Relaxed structures from a DFT study of CCHCHCC adsorbed on Ru(0001)

They can include metastable forms and reference structures, such as a clean host or a free molecule. Learned potentials proposed many of the starting structures, and made any amorphous part.

A slab (C5H2Ru64), relaxed in rev-vdW-DF2 with the first 32 atoms held:
71
Lattice="10.8425 0 0 -5.4212 9.3898 0 0 0 22.5" pbc="T T F"
Ru 0 1.565 6
Ru 2.711 1.565 6
Ru 5.421 1.565 6
Ru 8.132 1.565 6
Ru -1.355 3.912 6
Ru 1.355 3.912 6
Ru 4.066 3.912 6
Ru 6.777 3.912 6
Ru -2.711 6.26 6
Ru 0 6.26 6
Ru 2.711 6.26 6
Ru 5.421 6.26 6
Ru -4.066 8.607 6
Ru -1.355 8.607 6
Ru 1.355 8.607 6
Ru 4.066 8.607 6
Ru 1.355 0.783 8.138
Ru 4.066 0.783 8.138
Ru 6.777 0.783 8.138
Ru 9.487 0.783 8.138
Ru 0 3.13 8.138
Ru 2.711 3.13 8.138
Ru 5.421 3.13 8.138
Ru 8.132 3.13 8.138
Ru -1.355 5.477 8.138
Ru 1.355 5.477 8.138
Ru 4.066 5.477 8.138
Ru 6.777 5.477 8.138
Ru -2.711 7.825 8.138
Ru 0 7.825 8.138
Ru 2.711 7.825 8.138
Ru 5.421 7.825 8.138
Ru 0.013 6.259 10.246
Ru 5.417 6.251 10.245
Ru 8.146 1.54 10.255
Ru 0.006 1.564 10.262
Ru 2.708 1.561 10.267
Ru 5.434 1.564 10.268
Ru -1.345 3.906 10.259
Ru 1.357 3.91 10.279
Ru 4.082 3.909 10.276
Ru 6.767 3.916 10.263
Ru -2.702 6.251 10.281
Ru 2.715 6.253 10.274
Ru -4.071 8.604 10.281
Ru -1.345 8.6 10.269
Ru 1.358 8.604 10.27
Ru 4.084 8.604 10.273
Ru 4.047 0.785 12.325
Ru 6.801 0.782 12.326
Ru 5.398 3.088 12.338
Ru 2.76 3.156 12.322
Ru 1.387 5.504 12.325
Ru 4.063 5.463 12.321
Ru -0.002 7.811 12.321
Ru 2.721 7.833 12.333
Ru 5.431 7.763 12.327
Ru -2.701 7.874 12.337
Ru 1.419 0.72 12.403
Ru 9.404 0.716 12.406
Ru 8.112 3.083 12.368
Ru -1.355 5.495 12.374
Ru 6.774 5.495 12.427
Ru 0.065 3.206 12.481
C -0.038 1.439 13.604
C 7.999 4.777 13.793
C -1.83 3.914 14.047
C 0.166 2.443 14.604
C -0.612 3.627 14.726
H 1.076 2.405 15.211
H -0.218 4.404 15.391

A slab (C5H2Ru64), relaxed in rev-vdW-DF2 with the first 32 atoms held:
71
Lattice="10.8425 0 0 -5.4212 9.3898 0 0 0 22.5" pbc="T T F"
Ru 0 1.565 6
Ru 2.711 1.565 6
Ru 5.421 1.565 6
Ru 8.132 1.565 6
Ru -1.355 3.912 6
Ru 1.355 3.912 6
Ru 4.066 3.912 6
Ru 6.777 3.912 6
Ru -2.711 6.26 6
Ru 0 6.26 6
Ru 2.711 6.26 6
Ru 5.421 6.26 6
Ru -4.066 8.607 6
Ru -1.355 8.607 6
Ru 1.355 8.607 6
Ru 4.066 8.607 6
Ru 1.355 0.783 8.138
Ru 4.066 0.783 8.138
Ru 6.777 0.783 8.138
Ru 9.487 0.783 8.138
Ru 0 3.13 8.138
Ru 2.711 3.13 8.138
Ru 5.421 3.13 8.138
Ru 8.132 3.13 8.138
Ru -1.355 5.477 8.138
Ru 1.355 5.477 8.138
Ru 4.066 5.477 8.138
Ru 6.777 5.477 8.138
Ru -2.711 7.825 8.138
Ru 0 7.825 8.138
Ru 2.711 7.825 8.138
Ru 5.421 7.825 8.138
Ru -1.349 3.922 10.246
Ru 1.357 8.596 10.246
Ru 0.011 1.564 10.28
Ru 2.719 1.56 10.26
Ru 5.422 1.558 10.264
Ru 8.136 1.562 10.28
Ru 1.357 3.897 10.273
Ru 4.052 3.913 10.253
Ru 6.797 3.917 10.264
Ru -2.708 6.244 10.276
Ru 0.005 6.259 10.273
Ru 2.719 6.256 10.271
Ru 5.429 6.25 10.268
Ru -4.059 8.612 10.263
Ru -1.348 8.607 10.281
Ru 4.068 8.603 10.27
Ru 9.527 0.75 12.338
Ru -0.05 3.146 12.325
Ru -1.356 5.487 12.324
Ru 1.362 5.464 12.333
Ru 4.059 5.457 12.326
Ru 6.763 5.515 12.338
Ru -2.716 7.77 12.321
Ru 0.009 7.783 12.323
Ru 2.707 7.83 12.32
Ru 5.435 7.84 12.328
Ru 1.272 0.753 12.407
Ru 6.796 0.778 12.373
Ru 8.148 3.123 12.424
Ru 2.703 3.232 12.405
Ru 5.398 3.172 12.374
Ru 4.1 0.689 12.475
C 2.627 1.66 13.604
C 6.922 2.422 13.8
C 5.671 1.971 14.053
C 3.395 0.98 14.603
C 4.809 1.057 14.723
H 2.906 0.211 15.21
H 5.282 0.325 15.388

A slab (C5H2Ru64), relaxed in rev-vdW-DF2 with the first 32 atoms held:
71
Lattice="10.8425 0 0 -5.4212 9.3898 0 0 0 22.5" pbc="T T F"
Ru 0 1.565 6
Ru 2.711 1.565 6
Ru 5.421 1.565 6
Ru 8.132 1.565 6
Ru -1.355 3.912 6
Ru 1.355 3.912 6
Ru 4.066 3.912 6
Ru 6.777 3.912 6
Ru -2.711 6.26 6
Ru 0 6.26 6
Ru 2.711 6.26 6
Ru 5.421 6.26 6
Ru -4.066 8.607 6
Ru -1.355 8.607 6
Ru 1.355 8.607 6
Ru 4.066 8.607 6
Ru 1.355 0.783 8.138
Ru 4.066 0.783 8.138
Ru 6.777 0.783 8.138
Ru 9.487 0.783 8.138
Ru 0 3.13 8.138
Ru 2.711 3.13 8.138
Ru 5.421 3.13 8.138
Ru 8.132 3.13 8.138
Ru -1.355 5.477 8.138
Ru 1.355 5.477 8.138
Ru 4.066 5.477 8.138
Ru 6.777 5.477 8.138
Ru -2.711 7.825 8.138
Ru 0 7.825 8.138
Ru 2.711 7.825 8.138
Ru 5.421 7.825 8.138
Ru 0.011 1.522 10.237
Ru 2.722 1.555 10.249
Ru -1.382 3.93 10.226
Ru 1.385 3.92 10.246
Ru 5.411 1.561 10.288
Ru 8.132 1.58 10.286
Ru 4.082 3.916 10.27
Ru 6.803 3.906 10.281
Ru -2.698 6.243 10.275
Ru -0.004 6.254 10.293
Ru 2.723 6.261 10.273
Ru 5.418 6.259 10.272
Ru -4.048 8.598 10.262
Ru -1.356 8.616 10.287
Ru 1.361 8.61 10.28
Ru 4.07 8.597 10.269
Ru 0.04 3.099 12.229
Ru 9.499 0.734 12.323
Ru 6.756 0.795 12.348
Ru 5.48 3.153 12.341
Ru 1.39 5.51 12.326
Ru 4.08 5.481 12.332
Ru 6.747 5.493 12.332
Ru -2.703 7.764 12.337
Ru -0.014 7.849 12.344
Ru 2.714 7.831 12.333
Ru 5.44 7.833 12.335
Ru 1.277 0.733 12.385
Ru 2.724 3.215 12.369
Ru -1.336 5.507 12.439
Ru 4.073 0.79 12.464
Ru 8.142 3.109 12.464
C 2.552 1.605 13.637
C -1.195 3.876 13.72
C -0.023 3.387 14.255
C 2.336 2.627 14.627
C 1.071 3.217 15.064
H 3.178 2.822 15.303
H 1.05 3.608 16.089

A slab (C5H2Ru64), relaxed in rev-vdW-DF2 with the first 32 atoms held:
71
Lattice="10.8425 0 0 -5.4212 9.3898 0 0 0 22.5" pbc="T T F"
Ru 0 1.565 6
Ru 2.711 1.565 6
Ru 5.421 1.565 6
Ru 8.132 1.565 6
Ru -1.355 3.912 6
Ru 1.355 3.912 6
Ru 4.066 3.912 6
Ru 6.777 3.912 6
Ru -2.711 6.26 6
Ru 0 6.26 6
Ru 2.711 6.26 6
Ru 5.421 6.26 6
Ru -4.066 8.607 6
Ru -1.355 8.607 6
Ru 1.355 8.607 6
Ru 4.066 8.607 6
Ru 1.355 0.783 8.138
Ru 4.066 0.783 8.138
Ru 6.777 0.783 8.138
Ru 9.487 0.783 8.138
Ru 0 3.13 8.138
Ru 2.711 3.13 8.138
Ru 5.421 3.13 8.138
Ru 8.132 3.13 8.138
Ru -1.355 5.477 8.138
Ru 1.355 5.477 8.138
Ru 4.066 5.477 8.138
Ru 6.777 5.477 8.138
Ru -2.711 7.825 8.138
Ru 0 7.825 8.138
Ru 2.711 7.825 8.138
Ru 5.421 7.825 8.138
Ru -4.065 8.614 10.241
Ru -1.324 8.611 10.229
Ru 4.067 8.616 10.249
Ru 0.01 1.552 10.269
Ru 2.704 1.563 10.282
Ru 5.434 1.566 10.276
Ru 8.145 1.572 10.278
Ru -1.348 3.901 10.277
Ru 1.36 3.909 10.268
Ru 4.083 3.913 10.276
Ru 6.778 3.903 10.251
Ru -2.694 6.223 10.255
Ru -0.001 6.267 10.281
Ru 2.721 6.261 10.274
Ru 5.426 6.257 10.277
Ru 1.352 8.6 10.28
Ru 6.822 0.806 12.334
Ru 9.472 0.789 12.328
Ru 0.016 3.122 12.327
Ru 5.432 3.136 12.332
Ru 8.126 3.146 12.326
Ru 2.713 3.168 12.329
Ru -1.316 5.408 12.339
Ru 1.348 5.496 12.336
Ru 4.033 5.463 12.34
Ru -2.717 7.777 12.338
Ru 2.71 7.826 12.327
Ru 1.369 0.813 12.446
Ru 4.059 0.857 12.367
Ru 6.773 5.485 12.435
Ru 0.063 7.822 12.435
Ru 5.412 7.855 12.392
C -1.337 8.612 13.609
C 6.739 6.914 13.822
C -3.996 8.253 14.009
C 1.976 0.085 14.539
C 3.45 0.148 14.49
H 3.992 0.727 15.245
H 1.433 0.649 15.304

A slab (C5H2Ru64), relaxed in rev-vdW-DF2 with the first 32 atoms held:
71
Lattice="10.8425 0 0 -5.4212 9.3898 0 0 0 22.5" pbc="T T F"
Ru 0 1.565 6
Ru 2.711 1.565 6
Ru 5.421 1.565 6
Ru 8.132 1.565 6
Ru -1.355 3.912 6
Ru 1.355 3.912 6
Ru 4.066 3.912 6
Ru 6.777 3.912 6
Ru -2.711 6.26 6
Ru 0 6.26 6
Ru 2.711 6.26 6
Ru 5.421 6.26 6
Ru -4.066 8.607 6
Ru -1.355 8.607 6
Ru 1.355 8.607 6
Ru 4.066 8.607 6
Ru 1.355 0.783 8.138
Ru 4.066 0.783 8.138
Ru 6.777 0.783 8.138
Ru 9.487 0.783 8.138
Ru 0 3.13 8.138
Ru 2.711 3.13 8.138
Ru 5.421 3.13 8.138
Ru 8.132 3.13 8.138
Ru -1.355 5.477 8.138
Ru 1.355 5.477 8.138
Ru 4.066 5.477 8.138
Ru 6.777 5.477 8.138
Ru -2.711 7.825 8.138
Ru 0 7.825 8.138
Ru 2.711 7.825 8.138
Ru 5.421 7.825 8.138
Ru 8.138 1.541 10.237
Ru -1.317 3.914 10.249
Ru 6.751 3.917 10.246
Ru -2.704 6.267 10.237
Ru 5.437 1.547 10.292
Ru -0.001 1.553 10.295
Ru 2.719 1.554 10.277
Ru 1.37 3.911 10.264
Ru 4.062 3.914 10.265
Ru 2.72 6.248 10.273
Ru 0.02 6.275 10.268
Ru 5.414 6.271 10.266
Ru -4.042 8.588 10.292
Ru -1.365 8.592 10.29
Ru 1.369 8.624 10.281
Ru 4.062 8.622 10.284
Ru 1.372 0.747 12.348
Ru 4.057 0.746 12.35
Ru 0.076 3.126 12.328
Ru 2.713 3.119 12.325
Ru 5.354 3.116 12.322
Ru 8.137 3.269 12.284
Ru 1.353 5.487 12.328
Ru 4.078 5.486 12.333
Ru 2.711 7.79 12.337
Ru 0.06 7.876 12.341
Ru 5.372 7.872 12.338
Ru 6.766 0.812 12.447
Ru 9.507 0.811 12.443
Ru -1.241 5.41 12.366
Ru 6.664 5.402 12.372
Ru -2.71 7.789 12.484
C -2.705 6.065 13.634
C 8.143 1.81 13.662
C 8.131 4.676 13.964
C 8.142 2.429 14.978
C 8.135 3.804 15.129
H 8.146 1.792 15.87
H 8.135 4.246 16.131
